Relaxed surfaces of Re2O5F (P4/mmm)

Miller indices refer to the conventional cell with roughly a = 3.7 Å, c = 7.8 Å. A slab's termination, or an adsorbate's site, needn't be the most stable one. Unless it was free, the lattice is the bulk crystal's, which may come from another functional.

A (001) slab (4 F, 20 O and 8 Re atoms), relaxed in r2SCAN:
32
Lattice="5.2916 0 0 0 5.2916 0 0 0 29.9989" pbc="T T F"
F 0 0 7.293
Re 0 0 9.169
O 1.338 1.338 9.16
O 3.953 1.338 9.16
O 1.338 3.953 9.16
O 3.953 3.953 9.16
Re 2.646 2.646 9.409
O 0 0 11.055
O 2.646 2.646 11.176
Re 0 0 12.872
O 1.317 1.317 13.029
O 3.974 1.317 13.029
Re 2.646 2.646 13.019
O 1.317 3.974 13.029
O 3.974 3.974 13.029
F 0 0 14.976
F 2.646 2.646 15.023
Re 0 0 16.98
O 1.329 1.329 16.97
O 3.963 1.329 16.97
O 1.329 3.963 16.97
O 3.963 3.963 16.97
Re 2.646 2.646 17.127
O 0 0 18.823
O 2.646 2.646 18.944
Re 0 0 20.59
O 1.307 1.307 20.839
O 3.984 1.307 20.839
Re 2.646 2.646 20.83
O 1.307 3.984 20.839
O 3.984 3.984 20.839
F 2.646 2.646 22.706

A (001) slab with H added as an adsorbate (8 F, 1 H, 40 O and 16 Re atoms), relaxed in r2SCAN with the first 34 atoms held:
65
Lattice="5.2916 5.2916 0 -5.2916 5.2916 0 0 0 29.9989" pbc="T T F"
F 0 0 6.043
F 0 5.292 6.043
Re 0 0 7.919
O -1.338 1.338 7.91
O 1.338 1.338 7.91
O -3.953 3.953 7.91
O -1.338 3.953 7.91
O 1.338 3.953 7.91
O 3.953 3.953 7.91
Re 0 5.292 7.919
O -1.338 6.63 7.91
O 1.338 6.63 7.91
Re -2.646 2.646 8.159
Re 2.646 2.646 8.159
O 0 0 9.805
O 0 5.292 9.805
O -2.646 2.646 9.926
O 2.646 2.646 9.926
Re 0 0 11.622
Re 0 5.292 11.622
O -1.317 1.317 11.779
O 1.317 1.317 11.779
Re -2.646 2.646 11.769
Re 2.646 2.646 11.769
O -3.974 3.974 11.779
O -1.317 3.974 11.779
O 1.317 3.974 11.779
O 3.974 3.974 11.779
O -1.317 6.609 11.779
O 1.317 6.609 11.779
F 0 0 13.726
F 0 5.292 13.726
F -2.646 2.646 13.773
F 2.646 2.646 13.773
O -1.324 1.324 15.715
O 1.324 1.324 15.715
O -3.967 3.967 15.715
O -1.328 3.963 15.704
O 1.328 3.963 15.704
O 3.967 3.967 15.715
Re 0 5.292 15.728
O -1.328 6.62 15.704
O 1.328 6.62 15.704
Re 0 0 15.802
Re -2.646 2.646 15.863
Re 2.646 2.646 15.863
O 0 0 17.57
O 0 5.292 17.566
O -2.646 2.646 17.672
O 2.646 2.646 17.672
Re 0 5.292 19.333
Re 0 0 19.574
O -1.316 1.316 19.592
O 1.316 1.316 19.592
Re -2.646 2.646 19.567
Re 2.646 2.646 19.567
O -3.976 3.976 19.592
O -1.31 3.982 19.579
O 1.31 3.982 19.579
O 3.976 3.976 19.592
O -1.31 6.601 19.579
O 1.31 6.601 19.579
H 0 0 21.234
F -2.646 2.646 21.44
F 2.646 2.646 21.44

A (001) slab with H added as an adsorbate (8 F, 1 H, 40 O and 16 Re atoms), relaxed in r2SCAN with the first 34 atoms held:
65
Lattice="5.2916 5.2916 0 -5.2916 5.2916 0 0 0 29.9989" pbc="T T F"
F 0 0 6.043
F 0 5.292 6.043
Re 0 0 7.919
O -1.338 1.338 7.91
O 1.338 1.338 7.91
O -3.953 3.953 7.91
O -1.338 3.953 7.91
O 1.338 3.953 7.91
O 3.953 3.953 7.91
Re 0 5.292 7.919
O -1.338 6.63 7.91
O 1.338 6.63 7.91
Re -2.646 2.646 8.159
Re 2.646 2.646 8.159
O 0 0 9.805
O 0 5.292 9.805
O -2.646 2.646 9.926
O 2.646 2.646 9.926
Re 0 0 11.622
Re 0 5.292 11.622
O -1.317 1.317 11.779
O 1.317 1.317 11.779
Re -2.646 2.646 11.769
Re 2.646 2.646 11.769
O -3.974 3.974 11.779
O -1.317 3.974 11.779
O 1.317 3.974 11.779
O 3.974 3.974 11.779
O -1.317 6.609 11.779
O 1.317 6.609 11.779
F 0 0 13.726
F 0 5.292 13.726
F -2.646 2.646 13.773
F 2.646 2.646 13.773
Re -0.004 0.006 15.726
O -1.289 1.369 15.681
O 1.294 3.924 15.716
O -1.363 4.002 15.722
O 3.925 4.004 15.722
Re 0.002 5.292 15.735
O -3.925 6.586 15.729
O 1.367 6.581 15.712
O -1.291 6.661 15.734
O 1.29 9.22 15.752
Re -2.641 2.641 15.863
Re 2.647 2.648 15.883
O -0.036 0.035 17.573
O 0.015 5.29 17.578
O 2.646 2.658 17.71
O 2.664 7.897 17.691
Re -0.01 5.279 19.343
Re 0.04 10.519 19.33
O 1.133 9.085 19.462
O 1.12 3.794 19.649
O -1.469 4.133 19.603
O 3.825 4.169 19.645
O -3.824 6.419 19.632
O 1.472 6.413 19.608
O -1.157 6.739 19.582
Re -2.629 7.931 19.585
Re 2.564 7.958 19.555
O -0.996 1.606 19.796
H -0.319 2.287 19.973
F 2.519 8.023 21.435
F -2.62 7.914 21.466

A (001) slab with N added as an adsorbate (8 F, 1 N, 40 O and 16 Re atoms), relaxed in r2SCAN with the first 34 atoms held:
65
Lattice="5.2916 5.2916 0 -5.2916 5.2916 0 0 0 29.9989" pbc="T T F"
F 0 0 6.043
F 0 5.292 6.043
Re 0 0 7.919
O -1.338 1.338 7.91
O 1.338 1.338 7.91
O -3.953 3.953 7.91
O -1.338 3.953 7.91
O 1.338 3.953 7.91
O 3.953 3.953 7.91
Re 0 5.292 7.919
O -1.338 6.63 7.91
O 1.338 6.63 7.91
Re -2.646 2.646 8.159
Re 2.646 2.646 8.159
O 0 0 9.805
O 0 5.292 9.805
O -2.646 2.646 9.926
O 2.646 2.646 9.926
Re 0 0 11.622
Re 0 5.292 11.622
O -1.317 1.317 11.779
O 1.317 1.317 11.779
Re -2.646 2.646 11.769
Re 2.646 2.646 11.769
O -3.974 3.974 11.779
O -1.317 3.974 11.779
O 1.317 3.974 11.779
O 3.974 3.974 11.779
O -1.317 6.609 11.779
O 1.317 6.609 11.779
F 0 0 13.726
F 0 5.292 13.726
F -2.646 2.646 13.773
F 2.646 2.646 13.773
O -1.332 3.96 15.693
O 1.332 3.96 15.693
Re 0 5.292 15.716
O -1.332 6.623 15.693
O 1.332 6.624 15.693
O -1.317 1.317 15.786
O 1.316 1.317 15.787
O -3.975 3.975 15.787
O 3.975 3.975 15.786
Re -0.001 0 15.92
Re -2.646 2.646 15.852
Re 2.646 2.645 15.852
O 0.001 5.292 17.554
O -0.001 0 17.662
O -2.646 2.646 17.689
O 2.645 2.646 17.689
Re -0.001 5.292 19.319
Re -2.646 2.645 19.561
Re 2.646 2.646 19.561
O -1.303 3.989 19.559
O 1.303 3.989 19.559
O -1.303 6.595 19.559
O 1.303 6.595 19.559
O -1.34 1.339 19.653
O 1.34 1.34 19.655
O -3.952 3.952 19.655
O 3.952 3.952 19.653
Re 0 0 19.99
F -2.645 2.645 21.431
F 2.647 2.646 21.431
N -0.001 0 21.642

A (001) slab (8 F, 40 O and 16 Re atoms), relaxed in r2SCAN with the first 34 atoms held:
64
Lattice="5.2916 5.2916 0 -5.2916 5.2916 0 0 0 29.9989" pbc="T T F"
F 0 0 6.043
F 0 5.292 6.043
Re 0 0 7.919
O -1.338 1.338 7.91
O 1.338 1.338 7.91
O -3.953 3.953 7.91
O -1.338 3.953 7.91
O 1.338 3.953 7.91
O 3.953 3.953 7.91
Re 0 5.292 7.919
O -1.338 6.63 7.91
O 1.338 6.63 7.91
Re -2.646 2.646 8.159
Re 2.646 2.646 8.159
O 0 0 9.805
O 0 5.292 9.805
O -2.646 2.646 9.926
O 2.646 2.646 9.926
Re 0 0 11.622
Re 0 5.292 11.622
O -1.317 1.317 11.779
O 1.317 1.317 11.779
Re -2.646 2.646 11.769
Re 2.646 2.646 11.769
O -3.974 3.974 11.779
O -1.317 3.974 11.779
O 1.317 3.974 11.779
O 3.974 3.974 11.779
O -1.317 6.609 11.779
O 1.317 6.609 11.779
F 0 0 13.726
F 0 5.292 13.726
F -2.646 2.646 13.773
F 2.646 2.646 13.773
Re -0.001 0 15.734
O -1.329 1.329 15.718
O 1.329 1.329 15.718
O -3.963 3.963 15.718
O -1.33 3.962 15.717
O 1.33 3.962 15.717
O 3.962 3.963 15.718
Re 0 5.292 15.734
O -1.33 6.621 15.717
O 1.33 6.621 15.717
Re -2.646 2.646 15.875
Re 2.646 2.645 15.875
O -0.001 0 17.575
O 0.001 5.292 17.575
O -2.646 2.646 17.694
O 2.645 2.646 17.694
Re 0 0 19.341
Re -0.001 5.292 19.34
O -1.306 1.306 19.597
O 1.306 1.307 19.598
Re -2.646 2.645 19.577
Re 2.646 2.646 19.577
O -3.985 3.985 19.598
O -1.308 3.984 19.596
O 1.308 3.984 19.596
O 3.985 3.985 19.597
O -1.308 6.6 19.596
O 1.308 6.6 19.596
F -2.645 2.645 21.453
F 2.647 2.646 21.453
